Relaxed surfaces of La2Au6Sn (P-3m1)

Miller indices refer to the conventional cell with roughly a = 6.6 Å, c = 5.6 Å. A slab's termination, or an adsorbate's site, needn't be the most stable one. Unless it was free, the lattice is the bulk crystal's, which may come from another functional.

A (10-10) slab with CO2H added as an adsorbate (24 Au, 1 C, 1 H, 8 La, 2 O and 4 Sn atoms), relaxed in RPBE with the first 27 atoms held:
40
Lattice="5.6536 0 0 0 13.264 0 0 0 27.127" pbc="T T F"
Sn 5.616 0 6.465
Au 4.092 1.87 7.788
Au 4.041 5.137 7.779
Au 4.041 8.127 7.779
Au 4.092 11.394 7.788
Au 1.574 6.632 8.504
Au 1.805 0 8.554
La 1.032 3.409 8.637
La 1.032 9.855 8.637
Au 3.822 3.359 10.183
Au 3.822 9.905 10.183
La 4.729 0 10.407
La 4.621 6.632 10.412
Au 1.858 1.434 11.172
Au 1.8 5.199 11.234
Au 1.8 8.065 11.234
Au 1.858 11.83 11.172
Sn 0 3.27 12.313
Sn 0 9.994 12.313
Au 3.854 5.199 13.393
Au 3.854 8.065 13.393
Au 3.795 1.434 13.455
Au 3.795 11.83 13.455
La 0.924 0 14.22
La 1.032 6.632 14.215
Au 1.831 3.359 14.444
Au 1.831 9.905 14.444
La 4.585 3.428 16.015
Au 3.773 6.706 15.973
Au 3.901 0.112 16.079
La 4.683 9.821 16.182
Au 1.661 11.585 16.713
Au 1.559 1.998 16.918
Au 1.6 4.992 16.879
Au 1.531 7.84 17.247
Sn 0.077 0.068 18.163
O 4.863 9.324 18.561
C 0.335 8.788 18.715
H 1.637 8.319 20.017
O 0.755 8.735 20.003

A (10-10) slab with CO2H added as an adsorbate (24 Au, 1 C, 1 H, 8 La, 2 O and 4 Sn atoms), relaxed in RPBE with the first 27 atoms held:
40
Lattice="5.6536 0 0 0 13.264 0 0 0 27.127" pbc="T T F"
Sn 5.616 0 6.465
Au 4.092 1.87 7.788
Au 4.041 5.137 7.779
Au 4.041 8.127 7.779
Au 4.092 11.394 7.788
Au 1.574 6.632 8.504
Au 1.805 0 8.554
La 1.032 3.409 8.637
La 1.032 9.855 8.637
Au 3.822 3.359 10.183
Au 3.822 9.905 10.183
La 4.729 0 10.407
La 4.621 6.632 10.412
Au 1.858 1.434 11.172
Au 1.8 5.199 11.234
Au 1.8 8.065 11.234
Au 1.858 11.83 11.172
Sn 0 3.27 12.313
Sn 0 9.994 12.313
Au 3.854 5.199 13.393
Au 3.854 8.065 13.393
Au 3.795 1.434 13.455
Au 3.795 11.83 13.455
La 0.924 0 14.22
La 1.032 6.632 14.215
Au 1.831 3.359 14.444
Au 1.831 9.905 14.444
La 4.642 9.936 15.982
Au 3.863 13.234 16.055
La 4.53 3.363 16.155
Au 4.271 6.786 16.172
Au 1.481 1.647 16.701
Au 1.877 8.305 16.809
Au 1.592 11.399 16.884
Au 0.814 5.68 17.369
O 3.237 4.041 18.119
Sn 5.604 13.176 18.215
C 2.187 4.595 18.518
O 1.995 4.505 19.863
H 1.153 4.952 20.069

A (10-10) slab with CO2H added as an adsorbate (24 Au, 1 C, 1 H, 8 La, 2 O and 4 Sn atoms), relaxed in RPBE with the first 27 atoms held:
40
Lattice="5.6536 0 0 0 13.264 0 0 0 27.127" pbc="T T F"
Sn 5.616 0 6.465
Au 4.092 1.87 7.788
Au 4.041 5.137 7.779
Au 4.041 8.127 7.779
Au 4.092 11.394 7.788
Au 1.574 6.632 8.504
Au 1.805 0 8.554
La 1.032 3.409 8.637
La 1.032 9.855 8.637
Au 3.822 3.359 10.183
Au 3.822 9.905 10.183
La 4.729 0 10.407
La 4.621 6.632 10.412
Au 1.858 1.434 11.172
Au 1.8 5.199 11.234
Au 1.8 8.065 11.234
Au 1.858 11.83 11.172
Sn 0 3.27 12.313
Sn 0 9.994 12.313
Au 3.854 5.199 13.393
Au 3.854 8.065 13.393
Au 3.795 1.434 13.455
Au 3.795 11.83 13.455
La 0.924 0 14.22
La 1.032 6.632 14.215
Au 1.831 3.359 14.444
Au 1.831 9.905 14.444
La 4.616 3.401 16.014
Au 4.025 6.592 16.037
Au 3.816 0.056 16.071
Au 1.416 11.456 16.719
Au 1.521 8.002 16.833
Au 1.586 1.978 16.888
Au 1.614 5.062 16.873
La 4.388 9.738 16.855
Sn 0.035 0.104 18.132
O 3.627 10.647 19.039
O 4.664 8.668 19.084
C 4.082 9.634 19.675
H 3.964 9.599 20.778

A (10-10) slab with CO2H added as an adsorbate (24 Au, 1 C, 1 H, 8 La, 2 O and 4 Sn atoms), relaxed in RPBE with the first 27 atoms held:
40
Lattice="5.6536 0 0 0 13.264 0 0 0 27.127" pbc="T T F"
Sn 5.616 0 6.465
Au 4.092 1.87 7.788
Au 4.041 5.137 7.779
Au 4.041 8.127 7.779
Au 4.092 11.394 7.788
Au 1.574 6.632 8.504
Au 1.805 0 8.554
La 1.032 3.409 8.637
La 1.032 9.855 8.637
Au 3.822 3.359 10.183
Au 3.822 9.905 10.183
La 4.729 0 10.407
La 4.621 6.632 10.412
Au 1.858 1.434 11.172
Au 1.8 5.199 11.234
Au 1.8 8.065 11.234
Au 1.858 11.83 11.172
Sn 0 3.27 12.313
Sn 0 9.994 12.313
Au 3.854 5.199 13.393
Au 3.854 8.065 13.393
Au 3.795 1.434 13.455
Au 3.795 11.83 13.455
La 0.924 0 14.22
La 1.032 6.632 14.215
Au 1.831 3.359 14.444
Au 1.831 9.905 14.444
Au 3.913 0.092 16.044
La 4.701 3.349 15.991
Au 3.66 6.852 16.066
Au 1.638 11.642 16.624
Au 1.654 1.867 16.93
Au 2.063 4.66 17.032
Au 0.65 7.029 17.102
La 4.672 9.77 17.066
Sn 0.025 0.059 18.153
O 2.944 9.672 18.708
O 0.684 9.563 18.89
C 1.858 9.527 19.361
H 1.958 9.357 20.453

A (10-10) slab (24 Au, 8 La and 4 Sn atoms), relaxed in RPBE with the first 27 atoms held:
36
Lattice="5.6536 0 0 0 13.264 0 0 0 27.127" pbc="T T F"
Sn 5.616 0 6.465
Au 4.092 1.87 7.788
Au 4.041 5.137 7.779
Au 4.041 8.127 7.779
Au 4.092 11.394 7.788
Au 1.574 6.632 8.504
Au 1.805 0 8.554
La 1.032 3.409 8.637
La 1.032 9.855 8.637
Au 3.822 3.359 10.183
Au 3.822 9.905 10.183
La 4.729 0 10.407
La 4.621 6.632 10.412
Au 1.858 1.434 11.172
Au 1.8 5.199 11.234
Au 1.8 8.065 11.234
Au 1.858 11.83 11.172
Sn 0 3.27 12.313
Sn 0 9.994 12.313
Au 3.854 5.199 13.393
Au 3.854 8.065 13.393
Au 3.795 1.434 13.455
Au 3.795 11.83 13.455
La 0.924 0 14.22
La 1.032 6.632 14.215
Au 1.831 3.359 14.444
Au 1.831 9.905 14.444
La 4.618 3.408 15.999
La 4.614 9.858 15.991
Au 4.061 6.627 16.115
Au 3.834 13.259 16.084
Au 1.561 1.88 16.837
Au 1.593 5.142 16.85
Au 1.562 11.368 16.841
Au 1.605 8.136 16.854
Sn 0.049 13.253 18.141
